Relaxed structures from a DFT study of Hf on Al's site in Al2O3 (C2/m)

They can include metastable forms and reference structures, such as a clean host or a free molecule. Learned potentials proposed many of the starting structures, and made any amorphous part.

A periodic cell (Al75HfO114, charge -1), relaxed in DD-r2SCAN (33.2% exact exchange):
190
Lattice="1.3586 11.5454 -5.41 -10.3475 5.7727 -5.41 3.1359 7.2159 10.82" pbc="T T T"
Al -8.356 14.429 -9.226
Al -8.342 17.313 -9.235
O -7.936 11.543 -7.539
O -7.964 14.411 -7.544
O -7.963 17.308 -7.547
Al -5.138 13.001 -6.993
Al -5.15 15.885 -6.992
O -4.223 11.545 -6.726
O -4.212 14.444 -6.719
Al -8.246 10.106 -6.41
Al -8.255 12.984 -6.403
Al -2.394 14.452 -6.373
Al -8.27 15.855 -6.428
O -6.43 10.105 -5.782
O -0.591 11.552 -5.768
O -6.432 12.984 -5.778
O -6.494 15.832 -5.836
O -6.496 18.787 -5.836
O -8.407 8.662 -5.062
O -8.403 11.539 -5.059
O -8.419 14.408 -5.068
O -2.536 15.88 -5.06
O -2.564 10.11 -5.04
O -2.563 13.002 -5.029
Al -6.677 17.311 -4.478
Al -6.587 5.783 -4.409
Al -6.592 8.664 -4.424
Al -0.752 10.103 -4.42
Al -6.584 11.554 -4.431
Al -0.744 12.989 -4.42
Al -6.58 14.443 -4.449
O -4.938 17.31 -4.418
Al -6.581 20.177 -4.448
O -4.767 8.678 -4.096
O 1.071 10.101 -4.107
O -4.764 11.583 -4.094
O 1.086 12.981 -4.117
O -4.776 14.507 -4.094
Al -3.838 7.236 -3.8
Al -3.844 10.132 -3.798
Al -3.85 13.063 -3.779
Al -3.825 16.045 -3.768
Al -3.826 18.576 -3.771
O -6.906 4.342 -3.285
O -6.911 7.228 -3.297
O -1.055 8.654 -3.298
O -6.906 10.109 -3.302
O -1.056 11.54 -3.293
O -6.913 12.988 -3.303
O -1.009 14.423 -3.301
O -6.987 15.862 -3.33
O -6.988 18.761 -3.329
O -6.916 21.634 -3.305
O -3.403 4.332 -2.113
O -3.409 7.214 -2.119
O -3.447 10.066 -2.103
O -3.459 12.883 -2.086
O -3.32 15.476 -2.144
O -3.325 19.148 -2.148
Al -0.659 5.765 -1.605
Al -6.517 7.203 -1.592
Al -0.669 8.645 -1.601
Al -6.514 10.081 -1.605
Al -0.672 11.533 -1.596
Al -6.518 12.964 -1.609
Al -0.683 14.419 -1.596
Al -6.59 15.832 -1.643
Al -6.588 18.797 -1.642
Al -6.528 21.666 -1.609
O -5.547 5.774 -1.408
O -5.703 17.315 -1.398
O 0.28 4.327 -1.331
O 0.269 7.205 -1.326
O -5.582 8.644 -1.32
O 0.259 10.088 -1.325
O -5.595 11.522 -1.304
O 0.258 12.976 -1.322
O -5.615 14.418 -1.312
O 0.296 15.832 -1.301
Hf -3.656 17.313 -1.332
O -5.616 20.215 -1.316
Al -3.743 5.771 -0.979
Al -3.759 8.625 -0.963
Al -3.765 11.477 -0.963
Al 2.076 12.99 -1.023
Al -3.77 14.29 -0.923
Al -3.769 20.335 -0.931
O -1.93 2.881 -0.363
O -1.919 5.771 -0.358
O -1.93 8.653 -0.354
O -7.797 10.094 -0.373
O -7.793 12.972 -0.36
O -1.799 17.32 -0.364
O -1.935 11.511 -0.34
O -1.902 14.359 -0.303
O -3.896 7.203 0.349
O 1.905 11.537 0.329
O 1.929 14.438 0.346
O -3.92 10.07 0.383
O -3.921 12.928 0.391
O -3.886 15.755 0.373
O -3.887 18.875 0.372
O -3.922 21.696 0.38
Al -2.095 4.329 0.988
Al -2.088 7.215 0.991
Al -2.084 10.089 0.996
Al -7.951 11.527 0.986
Al -2.075 12.966 1.013
Al -2.089 15.838 1.001
Al -2.09 18.798 0.999
O -0.258 4.328 1.288
O -0.251 7.22 1.31
O -6.137 8.568 1.31
O -0.253 10.097 1.323
O -6.133 11.493 1.32
O -0.252 12.978 1.34
O -6.127 14.403 1.316
O -0.265 15.869 1.339
O -6.093 17.307 1.273
O -0.265 18.774 1.337
O -6.136 20.197 1.301
Al 0.651 2.881 1.58
Al 0.664 5.77 1.589
Al 0.679 8.656 1.605
Al -5.214 10.013 1.624
Al 0.672 11.536 1.612
Al -5.215 12.943 1.612
Al 0.676 14.427 1.604
Al -5.18 15.847 1.581
Al 0.657 17.322 1.608
Al -5.18 18.764 1.58
O -2.309 5.773 2.137
O -2.364 8.663 2.118
O -2.394 11.533 2.132
O -2.398 14.41 2.143
O -2.416 17.319 2.093
O -2.397 20.228 2.14
O 1.042 2.888 3.268
O 1.03 5.77 3.296
O 1.077 8.664 3.305
O -4.819 10.196 3.315
O 1.063 11.543 3.31
O -4.804 13.012 3.298
O 1.057 14.434 3.306
O -4.797 15.879 3.282
O 1.055 17.326 3.304
O 1.057 20.213 3.312
Al -1.872 5.775 3.811
Al -2.03 8.672 3.821
Al -2.016 11.547 3.827
Al -2.008 14.431 3.829
Al -2.021 17.323 3.795
O -1.05 7.259 4.116
O -1.081 10.109 4.109
O -6.957 11.563 4.103
O -1.08 12.988 4.109
O -6.941 14.436 4.089
O -1.087 15.883 4.095
Al 0.75 4.307 4.422
Al 0.758 7.224 4.433
Al 0.731 10.103 4.438
Al -5.12 11.597 4.433
Al 0.733 12.989 4.434
Al -5.112 14.45 4.418
Al 0.735 15.882 4.428
Al 0.731 18.773 4.438
O 2.545 15.885 5.047
O -3.259 8.729 5.102
O 2.544 10.092 5.058
O -3.293 11.573 5.064
O 2.539 12.997 5.052
O -3.296 14.442 5.052
O 0.575 5.772 5.774
O 0.587 8.661 5.787
O 0.585 11.549 5.779
O -5.275 13.003 5.77
O 0.575 14.44 5.777
Al 2.401 8.652 6.402
Al -3.437 10.126 6.422
Al 2.41 11.541 6.392
Al 2.39 14.43 6.396
O -1.613 10.125 6.746
O -1.621 13.004 6.718
Al -0.694 8.674 7.027
Al -0.687 11.567 7.025
O 2.081 7.207 7.524
O 2.099 10.101 7.522
O 2.095 12.978 7.518
Al 2.461 7.228 9.222
Al 2.476 10.105 9.219

A periodic cell (Al75HfO114, charge +1), relaxed in r2SCAN:
190
Lattice="1.3651 11.64 -5.4524 -10.4439 5.82 -5.4524 3.1743 7.275 10.9047" pbc="T T T"
Al -8.408 17.442 -9.291
O -8.022 11.632 -7.592
O -8.004 14.545 -7.587
O -8.005 17.454 -7.583
Al -5.211 13.089 -7.07
Al -5.218 16.006 -7.069
O -4.266 11.639 -6.775
O -4.279 14.547 -6.786
Al -8.32 10.18 -6.458
Al -8.319 13.093 -6.46
Al -2.457 14.519 -6.487
Al -8.324 15.998 -6.451
O -6.49 10.182 -5.822
O -0.585 11.622 -5.817
O -6.495 13.093 -5.821
O -6.499 16.003 -5.814
O -6.501 18.917 -5.809
O -8.458 8.715 -5.109
O -2.578 10.178 -5.088
O -8.46 11.649 -5.108
O -2.578 13.086 -5.085
O -8.491 14.549 -5.087
O -2.68 16.005 -5.103
Al -6.656 5.818 -4.457
Al -6.637 8.729 -4.469
Al -0.745 10.144 -4.456
Al -6.639 11.637 -4.467
Al -0.74 12.989 -4.468
Al -6.674 14.541 -4.458
Al -6.671 17.466 -4.452
Al -6.657 20.374 -4.45
O -4.811 8.732 -4.132
O 1.095 10.172 -4.129
O -4.811 11.633 -4.128
O 1.107 13.1 -4.116
O -4.838 14.525 -4.13
O -4.837 17.482 -4.13
Al -3.876 7.276 -3.851
Al -3.868 10.182 -3.84
Al -3.877 13.087 -3.839
Al -3.97 16.004 -3.834
O -6.976 4.365 -3.323
O -6.986 7.283 -3.326
O -1.069 8.708 -3.318
O -6.986 10.183 -3.327
O -1.055 11.592 -3.315
O -6.992 13.083 -3.322
O -6.966 16.002 -3.322
O -6.984 18.921 -3.318
O -6.975 21.827 -3.318
O -1.095 14.392 -3.231
O -3.46 16.004 -2.154
O -3.478 4.366 -2.121
O -3.487 7.293 -2.141
O -3.471 10.192 -2.133
O -3.477 13.098 -2.132
O -3.476 18.914 -2.134
Al -0.646 5.829 -1.637
Al -6.587 7.286 -1.617
Al -0.658 8.725 -1.616
Al -6.575 10.191 -1.617
Al -0.661 11.619 -1.605
Al -6.573 13.097 -1.615
Al -6.579 16.005 -1.611
Al -6.569 18.914 -1.615
Al -6.566 21.819 -1.613
Al -0.65 14.505 -1.52
Al -0.65 17.509 -1.521
O 0.257 16.007 -1.394
O 0.254 4.36 -1.293
O -5.65 5.829 -1.335
O 0.282 7.275 -1.321
O -5.639 8.735 -1.329
O 0.281 10.172 -1.321
O -5.634 11.643 -1.33
O 0.292 13.063 -1.297
O -5.632 14.553 -1.333
O -5.631 17.456 -1.332
O -5.629 20.365 -1.325
Al -3.827 5.852 -1.034
Al -3.801 8.749 -1.004
Al -3.795 11.647 -0.997
Al 2.127 13.079 -0.978
Al -3.797 14.549 -0.997
Al -3.795 17.464 -0.999
Al -3.788 20.37 -0.999
O -1.961 2.84 -0.4
O -1.963 5.887 -0.401
O -1.954 8.746 -0.367
O -7.86 10.189 -0.36
O -1.958 11.648 -0.364
O -7.858 13.102 -0.358
O -1.966 14.552 -0.342
O -1.966 17.461 -0.344
O -3.947 7.284 0.366
O -3.949 10.193 0.362
O 1.957 11.639 0.371
O -3.951 13.099 0.364
O 1.946 14.561 0.366
O -3.951 16.006 0.354
O -3.949 18.912 0.362
O -3.944 21.82 0.361
Al -2.109 7.38 0.984
Al -2.117 10.226 0.997
Al -8.019 11.639 1.002
Al -2.126 13.106 1.013
Al -2.129 16.009 1.016
Al -2.127 18.918 1.008
Hf -2.087 4.365 1.099
O -0.262 7.27 1.335
O -6.182 8.737 1.323
O -0.276 10.2 1.321
O -6.181 11.642 1.324
O -0.28 13.107 1.329
O -6.18 14.549 1.322
O -0.276 16.007 1.304
O -6.183 17.456 1.323
O -0.282 18.905 1.325
O -6.178 20.365 1.324
O -0.097 4.365 1.377
Al 0.778 2.857 1.64
Al 0.776 5.874 1.641
Al -5.247 7.285 1.613
Al 0.662 8.749 1.614
Al -5.242 10.19 1.612
Al 0.662 11.653 1.616
Al -5.243 13.094 1.611
Al 0.666 14.556 1.623
Al -5.242 16.003 1.604
Al 0.665 17.458 1.621
Al -5.242 18.91 1.604
Al -5.232 21.815 1.609
O -2.421 8.778 2.135
O -2.436 11.658 2.139
O -2.441 14.559 2.143
O -2.441 17.461 2.141
O -2.439 20.369 2.131
O -2.461 5.978 2.22
O 1.072 8.74 3.319
O -4.833 10.182 3.317
O 1.072 11.645 3.32
O -4.834 13.089 3.317
O 1.07 14.553 3.324
O -4.848 16.004 3.313
O 1.068 17.452 3.323
O 1.053 20.352 3.311
O 1.086 2.897 3.352
O 1.085 5.836 3.352
Al -2.027 8.755 3.846
Al -2.029 11.651 3.845
Al -2.022 14.551 3.844
Al -2.024 17.457 3.842
O -1.086 10.201 4.133
O -6.991 11.631 4.128
O -1.084 13.099 4.131
O -6.987 14.536 4.13
O -1.084 16.005 4.126
O -1.072 7.311 4.154
Al -5.141 14.54 4.446
Al 0.764 4.367 4.469
Al 0.764 7.296 4.473
Al 0.752 10.194 4.456
Al -5.15 11.635 4.453
Al 0.753 13.095 4.456
Al 0.753 15.998 4.459
Al 0.744 18.898 4.451
O -3.321 8.727 5.087
O 2.58 10.187 5.088
O -3.321 11.639 5.089
O 2.584 13.092 5.086
O -3.312 14.543 5.086
O 2.586 15.998 5.09
O 0.583 5.816 5.819
O 0.595 8.732 5.82
O 0.593 11.64 5.819
O -5.311 13.092 5.815
O 0.594 14.547 5.815
Al 2.426 8.727 6.448
Al -3.482 10.186 6.448
Al 2.424 11.636 6.439
Al 2.427 14.538 6.442
O -1.64 10.183 6.782
O -1.64 13.094 6.784
Al -0.708 8.722 7.053
Al -0.7 11.638 7.064
O 2.104 7.274 7.586
O 2.108 10.183 7.579
O 2.107 13.087 7.577
Al 2.519 7.262 9.288
Al 2.531 10.164 9.268

A periodic cell (Al75HfO114, net moment 1 μB), relaxed in r2SCAN:
190
Lattice="1.3651 11.64 -5.4524 -10.4439 5.82 -5.4524 3.1743 7.275 10.9047" pbc="T T T"
Al -8.397 17.436 -9.287
O -8.023 11.632 -7.586
O -8.006 14.547 -7.585
O -8.003 17.458 -7.577
Al -5.209 13.086 -7.073
Al -5.205 16.004 -7.068
O -4.277 11.627 -6.787
O -4.271 14.541 -6.789
Al -8.326 13.093 -6.457
Al -2.437 14.512 -6.466
Al -8.335 10.182 -6.45
Al -8.323 16.006 -6.449
O -6.498 10.179 -5.823
O -0.585 11.597 -5.828
O -6.499 13.091 -5.826
O -6.492 16.004 -5.816
O -6.495 18.914 -5.805
O -8.467 8.717 -5.1
O -2.585 10.163 -5.095
O -8.47 11.647 -5.102
O -2.604 13.045 -5.111
O -8.485 14.559 -5.088
O -2.702 16.004 -5.086
Al -6.652 5.814 -4.458
Al -6.645 8.727 -4.467
Al -0.742 10.132 -4.461
Al -6.646 11.636 -4.468
Al -0.731 12.966 -4.495
Al -6.673 14.541 -4.462
Al -6.67 17.475 -4.453
Al -6.65 20.374 -4.439
O -4.817 8.729 -4.138
O 1.106 10.165 -4.133
O -4.819 11.63 -4.134
O 1.125 13.081 -4.125
O -4.845 14.515 -4.137
O -4.84 17.494 -4.133
Al -3.881 7.275 -3.852
Al -3.874 10.18 -3.848
Al -3.875 13.081 -3.845
Al -3.999 16.004 -3.833
O -6.972 4.36 -3.323
O -6.978 7.275 -3.328
O -1.064 8.703 -3.32
O -6.984 10.184 -3.331
O -1.047 11.556 -3.328
O -6.993 13.086 -3.326
O -1.12 14.226 -3.257
O -6.958 16.006 -3.32
O -6.979 18.922 -3.307
O -6.965 21.831 -3.309
O -3.468 4.364 -2.108
O -3.488 7.296 -2.148
O -9.327 8.718 -2.105
O -3.485 10.195 -2.141
O -3.503 13.095 -2.133
O -3.523 16.005 -2.15
O -3.499 18.919 -2.131
Al -0.673 2.897 -1.599
Al -0.674 5.834 -1.601
Al -6.584 7.282 -1.615
Al -0.649 8.744 -1.62
Al -6.579 10.192 -1.621
Al -0.649 11.662 -1.621
Al -6.585 13.097 -1.616
Al -0.671 14.585 -1.588
Al -6.582 16.007 -1.604
Al -0.671 17.434 -1.59
Al -6.571 18.919 -1.604
Al -6.563 21.824 -1.606
O 0.244 4.365 -1.284
O -5.639 5.828 -1.337
O 0.279 7.283 -1.323
O -5.646 8.739 -1.338
O 0.285 10.197 -1.323
O -5.644 11.645 -1.33
O 0.289 13.114 -1.296
O -5.647 14.55 -1.324
O 0.35 16.009 -1.271
O -5.643 17.46 -1.315
O -5.631 20.371 -1.316
Al -3.804 5.857 -1.014
Al -3.809 8.751 -1.01
Al -3.801 11.649 -1.002
Al 2.118 13.096 -0.978
Al -3.806 14.549 -0.997
Al -3.801 17.464 -0.997
Al -3.787 20.371 -1
O -1.979 2.8 -0.37
O -1.98 5.93 -0.371
O -1.952 8.776 -0.382
O -7.848 10.192 -0.35
O -1.954 11.662 -0.376
O -7.859 13.109 -0.351
O -1.97 14.56 -0.354
O -1.971 17.455 -0.356
O -3.97 7.326 0.339
O -3.952 10.211 0.353
O 1.961 11.644 0.375
O -3.953 13.103 0.362
O 1.975 14.552 0.387
O -3.96 16.006 0.36
O -3.952 18.913 0.365
O -3.939 21.817 0.361
Al -2.098 7.407 0.953
Al -2.109 10.243 0.985
Al -8.014 11.648 1.01
Al -2.117 13.116 0.993
Al -2.128 16.008 0.999
Al -2.121 18.91 0.992
Hf -2.174 4.367 1.253
O -0.242 7.29 1.326
O -6.179 8.744 1.328
O -0.265 10.209 1.319
O -6.177 11.648 1.329
O -0.275 13.11 1.332
O -6.18 14.552 1.33
O -0.282 16.006 1.33
O -6.186 17.457 1.333
O -0.283 18.905 1.324
O -6.177 20.362 1.327
O -0.138 4.366 1.399
Al 0.749 2.865 1.642
Al 0.75 5.868 1.643
Al -5.237 7.291 1.61
Al 0.673 8.758 1.619
Al -5.236 10.195 1.609
Al 0.667 11.66 1.619
Al -5.239 13.1 1.612
Al 0.67 14.559 1.616
Al -5.244 16.005 1.613
Al 0.664 17.456 1.61
Al -5.241 18.908 1.611
Al -5.227 21.809 1.61
O -2.413 8.818 2.119
O -2.429 11.671 2.131
O -2.444 14.558 2.136
O -2.448 17.458 2.132
O -2.435 20.366 2.124
O -2.487 6.148 2.194
O 1.115 5.84 3.349
O 1.073 8.741 3.327
O -4.835 10.186 3.317
O 1.07 11.643 3.327
O -4.834 13.094 3.319
O 1.068 14.547 3.324
O -4.849 16.007 3.32
O 1.062 17.447 3.317
O 1.052 20.346 3.306
Al -2.019 8.716 3.828
Al -2.025 11.634 3.838
Al -2.027 14.542 3.837
Al -2.036 17.448 3.833
O -1.088 10.181 4.134
O -6.985 11.635 4.131
O -1.088 13.09 4.132
O -6.988 14.544 4.134
O -1.093 15.998 4.125
O -1.078 7.265 4.152
Al 0.734 18.893 4.445
Al 0.795 4.369 4.479
Al 0.752 7.284 4.475
Al 0.747 10.189 4.465
Al -5.146 11.636 4.453
Al 0.75 13.094 4.461
Al -5.147 14.544 4.452
Al 0.747 15.996 4.454
O -3.317 8.722 5.077
O 2.577 10.189 5.099
O -3.316 11.634 5.085
O 2.581 13.093 5.097
O -3.315 14.541 5.084
O 2.585 15.992 5.09
O 0.609 5.829 5.84
O 0.592 8.733 5.825
O 0.59 11.639 5.828
O -5.303 13.084 5.815
O 0.591 14.543 5.816
Al -3.476 10.18 6.442
Al 2.424 8.731 6.457
Al 2.42 11.635 6.46
Al 2.425 14.531 6.452
O -1.638 10.185 6.784
O -1.638 13.088 6.784
Al -0.711 8.72 7.054
Al -0.696 11.636 7.08
O 2.113 7.28 7.594
O 2.106 10.183 7.597
O 2.105 13.087 7.596
Al 2.526 7.268 9.292

A periodic cell (Al75HfO114, charge -1), relaxed in r2SCAN:
190
Lattice="1.3651 11.64 -5.4524 -10.4439 5.82 -5.4524 3.1743 7.275 10.9047" pbc="T T T"
Al -8.44 14.547 -9.299
Al -8.425 17.455 -9.307
O -8.014 11.638 -7.598
O -8.041 14.53 -7.604
O -8.039 17.45 -7.606
Al -5.189 13.108 -7.047
Al -5.201 16.014 -7.047
O -4.267 11.639 -6.778
O -4.256 14.562 -6.771
Al -8.325 10.189 -6.462
Al -8.333 13.091 -6.454
Al -8.347 15.984 -6.479
Al -2.422 14.57 -6.426
O -6.556 15.962 -5.88
O -6.559 18.942 -5.881
O -6.494 10.187 -5.827
O -0.603 11.647 -5.813
O -6.494 13.09 -5.823
O -8.485 8.732 -5.101
O -2.591 10.193 -5.08
O -8.482 11.634 -5.098
O -2.59 13.108 -5.068
O -8.496 14.526 -5.106
O -2.562 16.008 -5.103
Al -6.654 8.734 -4.457
Al -0.763 10.186 -4.453
Al -6.646 11.649 -4.464
Al -0.755 13.096 -4.453
Al -6.639 14.562 -4.48
Al -6.742 17.453 -4.507
Al -6.641 20.343 -4.48
Al -6.649 5.83 -4.442
O -4.99 17.452 -4.441
O -4.814 8.749 -4.13
O 1.076 10.184 -4.139
O -4.81 11.677 -4.127
O 1.091 13.088 -4.148
O -4.819 14.627 -4.125
Al -3.877 7.294 -3.831
Al -3.884 10.214 -3.829
Al -3.89 13.169 -3.81
Al -3.858 16.18 -3.798
Al -3.859 18.725 -3.801
O -7.051 15.992 -3.352
O -7.053 18.916 -3.351
O -6.968 4.377 -3.31
O -6.974 7.286 -3.322
O -1.067 8.725 -3.323
O -6.969 10.191 -3.327
O -1.068 11.635 -3.318
O -6.975 13.095 -3.328
O -1.024 14.542 -3.325
O -6.979 21.811 -3.33
O -3.355 15.61 -2.157
O -3.36 19.298 -2.161
O -3.437 4.368 -2.132
O -3.443 7.273 -2.138
O -3.481 10.15 -2.121
O -3.493 12.992 -2.103
Al -6.643 15.962 -1.653
Al -6.642 18.951 -1.653
Al -0.664 5.813 -1.618
Al -6.575 7.263 -1.604
Al -0.673 8.716 -1.613
Al -6.571 10.164 -1.617
Al -0.677 11.627 -1.608
Al -6.576 13.07 -1.621
Al -0.687 14.536 -1.607
Al -6.585 21.843 -1.621
O -5.599 5.822 -1.413
O -5.746 17.457 -1.407
O 0.282 4.362 -1.341
O 0.271 7.265 -1.335
O -5.632 8.716 -1.33
O 0.261 10.171 -1.335
O -5.645 11.616 -1.314
O 0.26 13.082 -1.332
O -5.664 14.535 -1.32
O 0.296 15.963 -1.311
Hf -3.69 17.455 -1.344
O -5.666 20.381 -1.325
Al -3.776 5.819 -0.99
Al -3.794 8.696 -0.973
Al -3.8 11.573 -0.973
Al 2.095 13.097 -1.032
Al -3.805 14.409 -0.929
Al -3.804 20.5 -0.937
O -1.948 2.904 -0.366
O -1.936 5.818 -0.363
O -1.947 8.725 -0.358
O -7.866 10.177 -0.376
O -7.863 13.079 -0.364
O -1.823 17.461 -0.368
O -1.952 11.606 -0.344
O -1.92 14.478 -0.308
O -3.928 7.264 0.349
O 1.923 11.631 0.333
O 1.947 14.557 0.349
O -3.953 10.153 0.386
O -3.954 13.034 0.395
O -3.92 15.882 0.379
O -3.921 19.032 0.377
O -3.956 21.874 0.384
Al -2.111 4.364 0.996
Al -2.105 7.275 0.998
Al -2.102 10.172 1.006
Al -8.02 11.622 0.996
Al -2.091 13.072 1.022
Al -2.109 15.969 1.009
Al -2.11 18.952 1.007
O -0.259 4.363 1.297
O -0.253 7.279 1.319
O -6.187 8.637 1.322
O -0.255 10.179 1.332
O -6.186 11.588 1.33
O -0.254 13.085 1.348
O -6.181 14.522 1.326
O -0.268 15.999 1.347
O -6.147 17.449 1.282
O -0.268 18.927 1.345
O -6.19 20.363 1.311
Al 0.657 2.905 1.592
Al 0.669 5.817 1.602
Al 0.685 8.727 1.617
Al -5.261 10.097 1.636
Al 0.676 11.631 1.624
Al -5.261 13.05 1.624
Al 0.681 14.546 1.615
Al -5.226 15.978 1.593
Al 0.662 17.463 1.62
Al -5.226 18.918 1.592
O -2.385 8.733 2.136
O -2.412 11.627 2.149
O -2.436 17.461 2.11
O -2.328 5.82 2.151
O -2.416 14.527 2.16
O -2.414 20.394 2.157
O 1.054 2.912 3.293
O 1.044 5.816 3.321
O 1.087 8.735 3.33
O -4.858 10.276 3.34
O 1.074 11.638 3.334
O -4.843 13.118 3.323
O 1.068 14.553 3.33
O -4.837 16.009 3.307
O 1.066 17.468 3.328
O 1.068 20.378 3.336
Al -1.891 5.822 3.839
Al -2.034 17.465 3.825
Al -2.041 8.743 3.851
Al -2.028 11.642 3.857
Al -2.02 14.55 3.859
O -1.057 7.316 4.148
O -1.085 10.192 4.141
O -7.014 11.657 4.135
O -1.085 13.094 4.141
O -6.997 14.553 4.122
O -1.092 16.014 4.128
Al 0.76 4.343 4.456
Al 0.768 7.282 4.465
Al 0.743 10.185 4.469
Al -5.161 11.691 4.465
Al 0.744 13.096 4.466
Al -5.153 14.568 4.451
Al 0.746 16.013 4.46
Al 0.742 18.927 4.47
O -3.284 8.799 5.14
O 2.572 10.175 5.096
O -3.317 11.667 5.102
O 2.567 13.103 5.09
O -3.32 14.559 5.091
O 2.571 16.016 5.086
O 0.587 5.819 5.82
O 0.598 8.732 5.832
O 0.598 11.643 5.824
O -5.315 13.109 5.816
O 0.587 14.558 5.822
Al 2.438 11.635 6.444
Al 2.418 14.549 6.448
Al 2.428 8.723 6.454
Al -3.459 10.209 6.473
O -1.62 10.207 6.797
O -1.629 13.11 6.77
Al -0.696 8.744 7.081
Al -0.687 11.661 7.078
O 2.107 7.266 7.584
O 2.125 10.184 7.581
O 2.122 13.085 7.577
Al 2.494 7.287 9.295
Al 2.509 10.188 9.291
